Relaxed surfaces of PMg2N3 (P42/mnm)

Miller indices refer to the conventional cell with roughly a = 5.4 Å, c = 9.5 Å. A slab's termination, or an adsorbate's site, needn't be the most stable one. Unless it was free, the lattice is the bulk crystal's, which may come from another functional.

A (100) slab (16 Mg, 24 N and 8 P atoms), relaxed in r2SCAN:
48
Lattice="5.3173 0 0 0 9.6609 0 0 0 23.2985" pbc="T T F"
N 4.665 4.83 7.206
Mg 0.781 1.64 7.611
P 0.834 4.83 7.634
Mg 0.781 8.021 7.611
N 4.152 1.371 7.673
N 4.152 8.289 7.673
N 1.593 3.469 7.927
N 1.593 6.192 7.927
Mg 3.646 3.275 7.98
Mg 3.646 6.386 7.98
N 1.804 0 8.151
P 3.534 0 8.169
P 1.727 0 9.904
N 3.395 0 9.916
Mg 1.776 3.227 10.049
Mg 1.776 6.434 10.049
N 3.807 3.477 10.174
N 3.807 6.184 10.174
N 1.089 1.363 10.482
N 1.089 8.298 10.482
Mg 4.358 1.585 10.669
Mg 4.358 8.076 10.669
N 0.82 4.83 10.804
P 4.427 4.83 10.77
P 0.891 4.83 12.529
N 4.497 4.83 12.495
Mg 0.959 1.585 12.63
Mg 0.959 8.076 12.63
N 4.228 1.363 12.817
N 4.228 8.298 12.817
N 1.51 3.477 13.125
N 1.51 6.184 13.125
Mg 3.541 3.227 13.249
Mg 3.541 6.434 13.249
N 1.923 0 13.382
P 3.591 0 13.394
P 1.783 0 15.129
N 3.513 0 15.147
Mg 1.671 3.275 15.318
Mg 1.671 6.386 15.318
N 3.724 3.469 15.372
N 3.724 6.192 15.372
N 1.165 1.371 15.626
N 1.165 8.289 15.626
Mg 4.537 1.64 15.688
P 4.483 4.83 15.664
Mg 4.537 8.021 15.688
N 0.652 4.83 16.093

A (201) slab (32 Mg, 48 N and 16 P atoms), relaxed in r2SCAN:
96
Lattice="5.3173 0 0 0 20.0401 0 0 0 25.5401" pbc="T T F"
N 4.742 4.559 7.131
N 1.683 3.036 7.413
Mg 3.681 2.961 7.524
P 0.926 4.401 7.518
N 1.64 5.66 8.197
Mg 3.685 5.82 8.306
Mg 0.821 7.48 8.413
N 3.174 19.099 8.392
N 4.2 7.713 8.613
N 0.927 17.582 8.805
P 1.675 18.957 8.814
Mg 4.235 17.509 8.895
Mg 1.679 2.1 9.246
N 0.964 0.2 9.441
N 1.836 8.872 9.434
N 4.176 10.332 9.41
Mg 0.804 10.58 9.443
N 3.79 2.322 9.528
P 3.559 8.875 9.474
Mg 4.216 0.332 9.57
N 4.712 13.786 9.818
Mg 3.673 12.08 10.195
N 1.617 12.256 10.218
N 3.81 4.926 10.345
Mg 1.764 5.21 10.286
P 0.874 13.65 10.272
P 4.413 3.449 10.512
N 0.812 3.417 10.56
Mg 0.912 16.763 10.692
N 1.635 14.87 10.93
N 4.113 16.978 10.93
P 1.741 8.373 11.116
N 3.409 8.373 11.142
Mg 3.698 14.998 11.054
Mg 4.368 6.63 11.347
N 1.104 6.898 11.27
Mg 0.827 19.865 11.512
N 4.087 19.601 11.563
P 3.508 18.138 11.879
N 1.106 9.543 12.038
N 1.788 18.113 11.985
P 0.849 2.964 12.223
N 4.45 2.967 12.166
Mg 1.804 11.462 12.209
Mg 4.37 9.715 12.279
N 3.851 11.697 12.375
Mg 3.488 1.231 12.53
N 1.439 1.492 12.492
N 3.878 14.315 13.048
Mg 1.829 14.577 13.01
N 1.467 4.11 13.165
Mg 3.513 4.346 13.331
Mg 0.947 6.093 13.261
P 4.468 12.843 13.317
N 0.867 12.84 13.374
N 4.211 6.264 13.502
N 3.529 17.734 13.555
P 1.809 17.709 13.661
Mg 4.49 15.982 14.028
N 1.23 16.247 13.977
Mg 0.949 9.177 14.193
N 4.213 8.909 14.27
N 1.908 7.435 14.398
P 3.576 7.434 14.424
Mg 1.619 0.809 14.486
N 3.682 0.938 14.61
N 1.204 18.87 14.61
Mg 4.405 19.085 14.848
P 0.904 12.359 15.028
N 4.505 12.391 14.98
N 1.507 10.882 15.196
P 4.444 2.157 15.268
N 3.7 3.552 15.322
Mg 1.645 3.727 15.345
Mg 3.553 10.598 15.254
N 0.605 2.022 15.722
N 1.527 13.486 16.013
Mg 1.101 15.475 15.97
Mg 4.513 5.227 16.097
N 1.141 5.475 16.13
P 1.758 6.932 16.066
N 3.481 6.936 16.106
N 4.354 15.608 16.099
Mg 3.639 13.708 16.294
Mg 1.083 18.338 16.646
P 3.642 16.891 16.726
N 4.39 18.266 16.735
N 1.117 8.094 16.927
Mg 4.496 8.328 17.127
N 2.143 16.749 17.148
Mg 1.633 9.987 17.234
N 3.677 10.148 17.343
P 4.391 11.407 18.022
Mg 1.637 12.846 18.016
N 3.635 12.772 18.127
N 0.575 11.248 18.409

A (100) slab with H added as an adsorbate (1 H, 16 Mg, 24 N and 8 P atoms, net moment 1 μB), relaxed in RPBE with the first 30 atoms held:
49
Lattice="5.4158 0 0 0 9.7833 0 0 0 23.4741" pbc="T T F"
N 3.363 0 5.952
P 1.857 0 6.389
Mg 1.926 3.235 6.387
N 3.901 3.506 6.42
N 3.901 6.277 6.42
Mg 1.926 6.549 6.387
N 1.084 1.38 6.682
Mg 4.413 1.574 6.737
Mg 4.413 8.209 6.737
N 1.084 8.404 6.682
N 0.869 4.892 6.923
P 4.527 4.892 6.934
P 0.945 4.892 8.703
N 4.669 4.892 8.709
Mg 0.894 1.619 8.855
Mg 0.894 8.164 8.855
N 4.243 1.369 8.982
N 4.243 8.415 8.982
N 1.596 3.513 9.293
N 1.596 6.27 9.293
Mg 3.682 3.29 9.487
Mg 3.682 6.493 9.487
N 1.875 0 9.633
P 3.611 0 9.59
N 3.541 0 11.341
P 1.804 0 11.384
Mg 1.734 3.29 11.487
Mg 1.734 6.493 11.487
N 3.82 3.513 11.681
N 3.82 6.27 11.681
N 1.164 1.37 11.984
N 1.164 8.413 11.983
Mg 4.488 1.59 12.207
Mg 4.488 8.193 12.207
N 0.743 4.892 12.264
P 4.454 4.892 12.273
P 0.897 4.892 14.013
N 4.564 4.892 14.059
Mg 1.033 1.554 14.24
Mg 1.033 8.23 14.239
N 4.364 1.384 14.321
N 4.364 8.4 14.321
N 1.555 3.517 14.522
N 1.555 6.267 14.521
Mg 3.541 3.211 14.62
Mg 3.541 6.573 14.62
N 2.109 0 14.989
P 3.739 0 14.977
H 4.144 0 16.354

A (100) slab with H added as an adsorbate (1 H, 16 Mg, 24 N and 8 P atoms, net moment 1 μB), relaxed in RPBE with the first 30 atoms held:
49
Lattice="5.4158 0 0 0 9.7833 0 0 0 23.4741" pbc="T T F"
N 3.363 0 5.952
P 1.857 0 6.389
Mg 1.926 3.235 6.387
N 3.901 3.506 6.42
N 3.901 6.277 6.42
Mg 1.926 6.549 6.387
N 1.084 1.38 6.682
Mg 4.413 1.574 6.737
Mg 4.413 8.209 6.737
N 1.084 8.404 6.682
N 0.869 4.892 6.923
P 4.527 4.892 6.934
P 0.945 4.892 8.703
N 4.669 4.892 8.709
Mg 0.894 1.619 8.855
Mg 0.894 8.164 8.855
N 4.243 1.369 8.982
N 4.243 8.415 8.982
N 1.596 3.513 9.293
N 1.596 6.27 9.293
Mg 3.682 3.29 9.487
Mg 3.682 6.493 9.487
N 1.875 0 9.633
P 3.611 0 9.59
N 3.541 0 11.341
P 1.804 0 11.384
Mg 1.734 3.29 11.487
Mg 1.734 6.493 11.487
N 3.82 3.513 11.681
N 3.82 6.27 11.681
N 1.178 1.385 11.992
N 1.164 8.415 11.99
Mg 4.503 1.573 12.172
Mg 4.494 8.206 12.234
P 4.44 4.901 12.276
N 0.762 4.868 12.357
N 4.498 4.935 14.084
P 0.807 5.003 14.073
Mg 0.991 1.461 14.223
N 4.34 1.4 14.269
N 4.338 8.402 14.327
Mg 0.991 8.267 14.353
Mg 3.517 3.185 14.49
N 1.456 3.54 14.683
N 1.496 6.283 14.673
Mg 3.481 6.634 14.701
P 3.674 0.019 14.982
N 2.068 0.022 15.082
H 1.331 3.607 15.704

A (100) slab with H added as an adsorbate (1 H, 16 Mg, 24 N and 8 P atoms, net moment 1 μB), relaxed in RPBE with the first 30 atoms held:
49
Lattice="5.4158 0 0 0 9.7833 0 0 0 23.4741" pbc="T T F"
N 3.363 0 5.952
P 1.857 0 6.389
Mg 1.926 3.235 6.387
N 3.901 3.506 6.42
N 3.901 6.277 6.42
Mg 1.926 6.549 6.387
N 1.084 1.38 6.682
Mg 4.413 1.574 6.737
Mg 4.413 8.209 6.737
N 1.084 8.404 6.682
N 0.869 4.892 6.923
P 4.527 4.892 6.934
P 0.945 4.892 8.703
N 4.669 4.892 8.709
Mg 0.894 1.619 8.855
Mg 0.894 8.164 8.855
N 4.243 1.369 8.982
N 4.243 8.415 8.982
N 1.596 3.513 9.293
N 1.596 6.27 9.293
Mg 3.682 3.29 9.487
Mg 3.682 6.493 9.487
N 1.875 0 9.633
P 3.611 0 9.59
N 3.541 0 11.341
P 1.804 0 11.384
Mg 1.734 3.29 11.487
Mg 1.734 6.493 11.487
N 3.82 3.513 11.681
N 3.82 6.27 11.681
N 1.172 1.37 12.014
N 1.17 8.415 12.002
Mg 4.491 1.63 12.224
Mg 4.504 8.163 12.184
N 0.749 4.903 12.268
P 4.449 4.887 12.285
H 2.423 3.509 13.636
P 0.894 4.975 13.997
N 4.593 4.846 14.09
Mg 1.062 1.546 14.263
Mg 1.058 8.225 14.251
N 4.384 1.412 14.408
N 1.722 3.532 14.4
N 4.377 8.389 14.365
N 1.574 6.283 14.57
P 3.622 0.008 14.654
Mg 3.572 6.502 14.858
N 2.105 9.782 15.054
Mg 3.72 3.278 15.398

A (100) slab with H added as an adsorbate (1 H, 16 Mg, 24 N and 8 P atoms, net moment 1 μB), relaxed in RPBE with the first 30 atoms held:
49
Lattice="5.4158 0 0 0 9.7833 0 0 0 23.4741" pbc="T T F"
N 3.363 0 5.952
P 1.857 0 6.389
Mg 1.926 3.235 6.387
N 3.901 3.506 6.42
N 3.901 6.277 6.42
Mg 1.926 6.549 6.387
N 1.084 1.38 6.682
Mg 4.413 1.574 6.737
Mg 4.413 8.209 6.737
N 1.084 8.404 6.682
N 0.869 4.892 6.923
P 4.527 4.892 6.934
P 0.945 4.892 8.703
N 4.669 4.892 8.709
Mg 0.894 1.619 8.855
Mg 0.894 8.164 8.855
N 4.243 1.369 8.982
N 4.243 8.415 8.982
N 1.596 3.513 9.293
N 1.596 6.27 9.293
Mg 3.682 3.29 9.487
Mg 3.682 6.493 9.487
N 1.875 0 9.633
P 3.611 0 9.59
N 3.541 0 11.341
P 1.804 0 11.384
Mg 1.734 3.29 11.487
Mg 1.734 6.493 11.487
N 3.82 3.513 11.681
N 3.82 6.27 11.681
N 1.161 1.367 12.01
N 1.161 8.416 12.009
Mg 4.471 1.634 12.251
N 0.748 4.892 12.25
P 4.43 4.892 12.28
Mg 4.471 8.15 12.251
P 0.864 4.89 13.975
N 4.552 4.891 13.999
Mg 1.034 1.561 14.281
Mg 1.034 8.223 14.28
N 4.337 1.416 14.444
N 4.337 8.367 14.444
N 1.554 3.527 14.493
N 1.554 6.256 14.491
P 3.59 0 14.711
N 2.064 0 15.095
Mg 3.546 3.428 15.129
Mg 3.546 6.355 15.128
H 3.637 4.893 16.481

A (100) slab (16 Mg, 24 N and 8 P atoms), relaxed in RPBE with the first 30 atoms held:
48
Lattice="5.4158 0 0 0 9.7833 0 0 0 23.4741" pbc="T T F"
N 3.363 0 5.952
P 1.857 0 6.389
Mg 1.926 3.235 6.387
N 3.901 3.506 6.42
N 3.901 6.277 6.42
Mg 1.926 6.549 6.387
N 1.084 1.38 6.682
Mg 4.413 1.574 6.737
Mg 4.413 8.209 6.737
N 1.084 8.404 6.682
N 0.869 4.892 6.923
P 4.527 4.892 6.934
P 0.945 4.892 8.703
N 4.669 4.892 8.709
Mg 0.894 1.619 8.855
Mg 0.894 8.164 8.855
N 4.243 1.369 8.982
N 4.243 8.415 8.982
N 1.596 3.513 9.293
N 1.596 6.27 9.293
Mg 3.682 3.29 9.487
Mg 3.682 6.493 9.487
N 1.875 0 9.633
P 3.611 0 9.59
N 3.541 0 11.341
P 1.804 0 11.384
Mg 1.734 3.29 11.487
Mg 1.734 6.493 11.487
N 3.82 3.513 11.681
N 3.82 6.27 11.681
N 1.174 1.369 11.992
N 1.174 8.414 11.992
Mg 4.523 1.618 12.119
Mg 4.523 8.165 12.119
N 0.747 4.892 12.264
P 4.471 4.892 12.271
P 0.888 4.892 14.04
N 4.547 4.892 14.052
Mg 1.003 1.574 14.238
Mg 1.003 8.209 14.238
N 4.332 1.38 14.292
N 4.332 8.403 14.292
P 3.558 0 14.584
Mg 3.489 3.235 14.587
N 1.514 3.506 14.554
N 1.514 6.277 14.554
Mg 3.489 6.549 14.587
N 2.053 0 15.022
